Relaxed structures from a DFT study of interstitial H in BeO (P63mc)

They can include metastable forms, forms that only their symmetry keeps from distorting, and reference structures, such as a clean host or a free molecule. Many lattices were held, and may come from another functional. Learned potentials proposed many of the starting structures, and made any amorphous part.

A supercell with the defect (52 Be, 1 H and 52 O atoms, charge +1), relaxed in r2SCAN:
105
Lattice="2.6907 -9.321 0 -9.4176 2.3303 0 0 -4.6605 -8.7411" pbc="T T T"
Be -6.726 -10.099 -8.736
Be -2.689 -7.764 -8.739
Be -0.002 -7.844 -8.677
Be -6.728 -5.434 -8.74
Be -1.413 -5.4 -8.677
Be -8.003 -3.069 -8.674
O -0.002 -12.428 -7.096
O -6.726 -10.093 -7.069
O -4.034 -10.098 -7.095
O -1.348 -10.095 -7.095
O 1.353 -10.101 -7.072
O -5.386 -7.771 -7.072
O -2.687 -7.765 -7.092
O -0.001 -7.777 -7.065
O -6.728 -5.433 -7.092
O -4.034 -5.437 -7.095
O -1.355 -5.433 -7.065
O -8.062 -3.103 -7.063
O -5.381 -3.108 -7.091
Be -2.69 -10.878 -6.558
Be -0.015 -10.879 -6.572
Be -6.725 -8.544 -6.578
Be -4.023 -8.55 -6.572
Be 1.352 -8.535 -6.556
Be -5.379 -6.2 -6.572
Be -4.038 -3.883 -6.559
Be -1.36 -3.882 -6.556
Be -8.058 -1.552 -6.555
Be -1.352 -8.55 -6.543
Be -2.701 -6.218 -6.543
Be -0.001 -6.213 -6.53
Be -6.715 -3.885 -6.541
O -0.021 -10.875 -4.922
O -4.017 -8.548 -4.921
O -1.344 -8.545 -4.896
O 1.342 -8.526 -4.913
O -5.374 -6.195 -4.921
O -2.696 -6.218 -4.897
O -0.002 -6.21 -4.893
O -6.722 -3.887 -4.896
O -4.035 -3.879 -4.905
O -1.36 -3.895 -4.914
O -8.061 -1.566 -4.913
O -5.386 -1.555 -4.905
O -6.727 -8.544 -4.798
Be -1.365 -10.098 -4.367
Be 1.241 -10.039 -4.436
Be -2.677 -7.768 -4.364
Be -0.009 -7.755 -4.362
Be -5.277 -7.707 -4.439
Be -6.722 -5.428 -4.367
Be -4.028 -5.421 -4.366
Be -1.357 -5.45 -4.362
Be -0.001 -3.225 -4.432
Be -8.062 -3.122 -4.362
Be -5.38 -3.106 -4.365
Be -2.703 -3.108 -4.371
Be -6.718 -0.782 -4.371
Be -6.727 -8.544 -3.072
O 1.34 -10.095 -2.77
O -5.376 -7.763 -2.77
O 0.001 -3.112 -2.767
O -2.694 -7.769 -2.717
O 0.004 -7.769 -2.715
O -6.726 -5.441 -2.718
O -4.04 -5.437 -2.716
O -1.345 -5.434 -2.716
O -8.07 -3.104 -2.714
O -5.381 -3.107 -2.715
O -2.688 -3.105 -2.722
O -6.729 -0.775 -2.72
O -4.034 -0.779 -2.718
Be -4.034 -8.55 -2.187
Be -1.346 -8.545 -2.184
Be 1.35 -8.54 -2.186
Be -5.385 -6.209 -2.186
Be -2.692 -6.214 -2.184
Be 0 -6.213 -2.181
Be -6.725 -3.882 -2.182
Be -4.039 -3.883 -2.183
Be -1.353 -3.881 -2.187
Be -8.065 -1.552 -2.186
Be -5.38 -1.556 -2.183
Be -2.694 -1.56 -2.188
H 0.008 -1.548 -1.3
O 1.347 -8.553 -0.53
O -1.347 -8.544 -0.535
O -5.382 -6.222 -0.53
O -2.691 -6.213 -0.535
O 0.002 -6.212 -0.53
O -6.726 -3.888 -0.526
O -4.034 -3.878 -0.531
O -1.338 -3.877 -0.536
O -8.081 -1.551 -0.53
O -5.386 -1.553 -0.531
O -2.683 -1.546 -0.536
O -6.736 0.783 -0.535
O 0.001 -1.553 -0.343
Be -2.684 -7.765 -0.001
Be -0.007 -7.762 -0.004
Be -4.028 -5.43 -0.004
Be -1.35 -5.442 -0.003
Be 1.349 -5.445 0
Be -5.381 -3.106 0
Be -4.044 -0.774 -0.003

A supercell with the defect (52 Be, 1 H and 52 O atoms, charge +1), relaxed in HSE06:
105
Lattice="2.6907 -9.321 0 -9.4176 2.3303 0 0 -4.6605 -8.7411" pbc="T T T"
Be -6.726 -10.098 -8.736
Be -2.689 -7.764 -8.739
Be -0.003 -7.843 -8.676
Be -6.727 -5.434 -8.74
Be -1.413 -5.401 -8.675
Be -8.005 -3.07 -8.674
O -0.002 -12.427 -7.096
O -6.726 -10.093 -7.069
O -4.034 -10.098 -7.095
O -1.348 -10.095 -7.095
O 1.353 -10.1 -7.072
O -5.386 -7.77 -7.072
O -2.686 -7.765 -7.092
O -0.001 -7.777 -7.063
O -6.728 -5.432 -7.093
O -4.034 -5.437 -7.095
O -1.355 -5.433 -7.063
O -8.062 -3.103 -7.062
O -5.381 -3.108 -7.091
Be -2.69 -10.877 -6.559
Be -0.014 -10.878 -6.572
Be -6.725 -8.544 -6.579
Be -4.022 -8.549 -6.572
Be 1.352 -8.536 -6.555
Be -5.379 -6.2 -6.572
Be -4.038 -3.883 -6.559
Be -1.36 -3.882 -6.555
Be -8.058 -1.552 -6.555
Be -1.352 -8.55 -6.542
Be -2.701 -6.218 -6.542
Be -0.001 -6.213 -6.529
Be -6.715 -3.885 -6.542
O -0.021 -10.875 -4.922
O -4.016 -8.549 -4.922
O -1.344 -8.545 -4.896
O 1.342 -8.526 -4.913
O -5.374 -6.195 -4.922
O -2.696 -6.218 -4.897
O -0.002 -6.21 -4.892
O -6.722 -3.887 -4.897
O -4.036 -3.88 -4.905
O -1.36 -3.895 -4.914
O -8.06 -1.567 -4.913
O -5.386 -1.555 -4.905
O -6.727 -8.544 -4.795
Be -1.364 -10.098 -4.367
Be 1.242 -10.039 -4.434
Be -2.677 -7.768 -4.364
Be -0.008 -7.756 -4.362
Be -5.278 -7.708 -4.437
Be -6.722 -5.428 -4.368
Be -4.028 -5.421 -4.367
Be -1.356 -5.45 -4.363
Be 0 -3.224 -4.43
Be -8.062 -3.121 -4.362
Be -5.379 -3.106 -4.365
Be -2.703 -3.108 -4.372
Be -6.717 -0.782 -4.371
Be -6.726 -8.543 -3.078
O 1.339 -10.094 -2.771
O -5.374 -7.763 -2.772
O 0.001 -3.113 -2.769
O -2.693 -7.769 -2.718
O 0.004 -7.769 -2.715
O -6.726 -5.441 -2.718
O -4.04 -5.437 -2.717
O -1.345 -5.434 -2.716
O -8.07 -3.104 -2.714
O -5.381 -3.107 -2.715
O -2.688 -3.104 -2.722
O -6.729 -0.774 -2.72
O -4.034 -0.779 -2.718
Be -4.033 -8.549 -2.188
Be -1.346 -8.545 -2.184
Be 1.35 -8.539 -2.186
Be -5.385 -6.208 -2.187
Be -2.692 -6.214 -2.184
Be 0 -6.213 -2.181
Be -6.724 -3.882 -2.182
Be -4.039 -3.882 -2.183
Be -1.353 -3.882 -2.188
Be -8.065 -1.552 -2.186
Be -5.38 -1.556 -2.183
Be -2.694 -1.559 -2.189
H 0.002 -1.55 -1.295
O 1.347 -8.553 -0.53
O -1.347 -8.544 -0.536
O -5.383 -6.223 -0.53
O -2.691 -6.213 -0.536
O 0.002 -6.212 -0.53
O -6.726 -3.888 -0.526
O -4.034 -3.879 -0.531
O -1.337 -3.877 -0.536
O -8.082 -1.551 -0.53
O -5.386 -1.553 -0.531
O -2.683 -1.547 -0.537
O -6.737 0.783 -0.536
O 0 -1.553 -0.341
Be -2.684 -7.765 -0.001
Be -0.007 -7.763 -0.004
Be -4.029 -5.431 -0.004
Be -1.35 -5.441 -0.003
Be 1.349 -5.445 0
Be -5.381 -3.106 0
Be -4.043 -0.774 -0.003

A supercell with the defect (52 Be, 1 H and 52 O atoms, charge +1), relaxed in PBEsol:
105
Lattice="2.6907 -9.321 0 -9.4176 2.3303 0 0 -4.6605 -8.7411" pbc="T T T"
Be -6.726 -10.098 -8.734
Be 1.349 -10.104 -8.738
Be -5.381 -7.767 -8.738
Be -2.689 -7.764 -8.739
Be -0.003 -7.839 -8.679
Be -6.727 -5.434 -8.74
Be -1.41 -5.402 -8.678
Be -8.008 -3.072 -8.677
O -0.002 -12.428 -7.096
O -6.726 -10.094 -7.068
O -4.034 -10.099 -7.096
O -1.349 -10.095 -7.095
O 1.353 -10.1 -7.07
O -5.385 -7.77 -7.071
O -2.686 -7.765 -7.092
O -0.001 -7.775 -7.064
O -6.727 -5.432 -7.093
O -4.033 -5.437 -7.095
O -1.354 -5.434 -7.064
O -8.063 -3.105 -7.063
O -5.381 -3.108 -7.092
Be -2.69 -10.878 -6.558
Be -0.015 -10.878 -6.572
Be -6.725 -8.544 -6.571
Be -4.022 -8.55 -6.572
Be 1.352 -8.535 -6.556
Be -5.379 -6.2 -6.572
Be -4.038 -3.883 -6.559
Be -1.361 -3.882 -6.556
Be -8.058 -1.553 -6.555
Be -1.352 -8.55 -6.543
Be -2.701 -6.218 -6.543
Be -0.001 -6.213 -6.53
Be -6.715 -3.885 -6.542
O -0.022 -10.877 -4.922
O -4.015 -8.551 -4.922
O -1.343 -8.545 -4.897
O 1.343 -8.523 -4.913
O -5.375 -6.193 -4.922
O -2.697 -6.219 -4.897
O -0.002 -6.209 -4.892
O -6.722 -3.886 -4.897
O -4.037 -3.88 -4.906
O -1.363 -3.896 -4.914
O -8.058 -1.567 -4.913
O -5.385 -1.555 -4.906
O -6.727 -8.544 -4.8
Be -1.364 -10.098 -4.367
Be 1.241 -10.038 -4.435
Be -2.677 -7.768 -4.364
Be -0.008 -7.755 -4.361
Be -5.277 -7.708 -4.438
Be -6.722 -5.428 -4.366
Be -4.029 -5.421 -4.366
Be -1.357 -5.45 -4.362
Be -0.001 -3.225 -4.431
Be -8.062 -3.121 -4.361
Be -5.38 -3.106 -4.365
Be -2.704 -3.108 -4.371
Be -6.717 -0.782 -4.37
Be -6.726 -8.543 -3.078
O 1.339 -10.093 -2.767
O -5.374 -7.762 -2.768
O 0.001 -3.114 -2.765
O -2.693 -7.769 -2.718
O 0.004 -7.769 -2.714
O -6.726 -5.44 -2.717
O -4.04 -5.437 -2.716
O -1.345 -5.434 -2.716
O -8.07 -3.104 -2.713
O -5.381 -3.107 -2.715
O -2.689 -3.105 -2.722
O -6.729 -0.775 -2.72
O -4.034 -0.779 -2.718
Be -4.033 -8.55 -2.187
Be -1.346 -8.545 -2.184
Be 1.35 -8.538 -2.184
Be -5.385 -6.208 -2.184
Be -2.692 -6.214 -2.183
Be 0 -6.213 -2.18
Be -6.724 -3.882 -2.18
Be -4.039 -3.883 -2.182
Be -1.353 -3.882 -2.187
Be -8.065 -1.553 -2.184
Be -5.38 -1.556 -2.182
Be -2.694 -1.559 -2.187
H 0.003 -1.549 -1.32
O 1.347 -8.552 -0.53
O -1.347 -8.544 -0.536
O -5.383 -6.222 -0.53
O -2.692 -6.213 -0.536
O 0.002 -6.212 -0.529
O -6.726 -3.888 -0.525
O -4.035 -3.879 -0.531
O -1.339 -3.877 -0.537
O -8.081 -1.551 -0.53
O -5.386 -1.554 -0.531
O -2.683 -1.547 -0.537
O -6.736 0.782 -0.537
O 0 -1.553 -0.347
Be -2.685 -7.766 -0.001
Be -0.007 -7.763 -0.004
Be -4.029 -5.431 -0.003
Be -1.35 -5.441 -0.003
Be -4.042 -0.774 -0.003

A supercell with the defect (52 Be, 1 H and 52 O atoms, charge +1), relaxed in RPBE:
105
Lattice="2.6907 -9.321 0 -9.4176 2.3303 0 0 -4.6605 -8.7411" pbc="T T T"
Be -6.726 -10.097 -8.734
Be 1.349 -10.104 -8.739
Be -5.381 -7.767 -8.738
Be -2.689 -7.764 -8.74
Be -0.003 -7.842 -8.68
Be -1.412 -5.401 -8.679
Be -8.006 -3.071 -8.679
O -0.002 -12.428 -7.096
O -6.726 -10.093 -7.068
O -4.034 -10.099 -7.096
O -1.349 -10.095 -7.095
O 1.353 -10.1 -7.07
O -5.386 -7.77 -7.071
O -2.686 -7.764 -7.092
O -0.001 -7.775 -7.065
O -6.728 -5.432 -7.093
O -4.033 -5.437 -7.095
O -1.354 -5.434 -7.064
O -8.064 -3.105 -7.064
O -5.381 -3.108 -7.092
Be -2.69 -10.878 -6.559
Be -0.014 -10.878 -6.572
Be -6.725 -8.544 -6.571
Be -4.022 -8.55 -6.572
Be 1.352 -8.535 -6.556
Be -5.379 -6.2 -6.572
Be -4.038 -3.883 -6.559
Be -1.36 -3.882 -6.556
Be -8.058 -1.552 -6.556
Be -1.352 -8.55 -6.543
Be -2.701 -6.218 -6.543
Be -0.001 -6.213 -6.53
Be -6.715 -3.885 -6.542
O -0.021 -10.877 -4.922
O -4.016 -8.55 -4.921
O -1.343 -8.545 -4.897
O 1.343 -8.523 -4.913
O -5.375 -6.194 -4.921
O -2.697 -6.219 -4.897
O -0.002 -6.209 -4.892
O -6.722 -3.886 -4.897
O -4.036 -3.88 -4.906
O -1.362 -3.895 -4.913
O -8.059 -1.567 -4.913
O -5.385 -1.555 -4.906
O -6.727 -8.544 -4.803
Be -1.364 -10.098 -4.367
Be 1.242 -10.039 -4.434
Be -2.677 -7.768 -4.364
Be -0.008 -7.755 -4.361
Be -5.278 -7.708 -4.437
Be -6.722 -5.428 -4.367
Be -4.029 -5.421 -4.366
Be -1.357 -5.45 -4.362
Be -0.001 -3.224 -4.43
Be -8.062 -3.121 -4.361
Be -5.38 -3.106 -4.365
Be -2.703 -3.108 -4.371
Be -6.717 -0.782 -4.37
Be -6.726 -8.543 -3.073
O 1.339 -10.093 -2.764
O -5.373 -7.762 -2.766
O 0.001 -3.114 -2.763
O -2.693 -7.769 -2.718
O 0.004 -7.768 -2.714
O -6.726 -5.44 -2.717
O -4.039 -5.437 -2.716
O -1.345 -5.434 -2.715
O -8.07 -3.104 -2.713
O -5.381 -3.107 -2.715
O -2.689 -3.105 -2.721
O -6.729 -0.775 -2.72
O -4.034 -0.779 -2.718
Be -4.032 -8.55 -2.187
Be -1.346 -8.545 -2.184
Be 1.35 -8.538 -2.184
Be -5.385 -6.207 -2.185
Be -2.692 -6.214 -2.184
Be 0.001 -6.213 -2.181
Be -6.724 -3.882 -2.18
Be -4.039 -3.882 -2.182
Be -1.354 -3.882 -2.187
Be -8.064 -1.553 -2.184
Be -5.38 -1.556 -2.182
Be -2.695 -1.56 -2.187
H 0 -1.55 -1.315
O 1.348 -8.552 -0.53
O -1.347 -8.544 -0.536
O -5.383 -6.222 -0.531
O -2.692 -6.213 -0.536
O 0.002 -6.212 -0.529
O -6.726 -3.888 -0.525
O -4.035 -3.879 -0.531
O -1.339 -3.877 -0.537
O -8.08 -1.551 -0.531
O -5.386 -1.554 -0.531
O -2.683 -1.547 -0.538
O -6.736 0.782 -0.537
O 0 -1.553 -0.352
Be -2.685 -7.766 -0.001
Be -0.007 -7.763 -0.004
Be -4.029 -5.431 -0.004
Be -1.351 -5.441 -0.003
Be -6.727 -0.774 0.001
Be -4.043 -0.774 -0.003
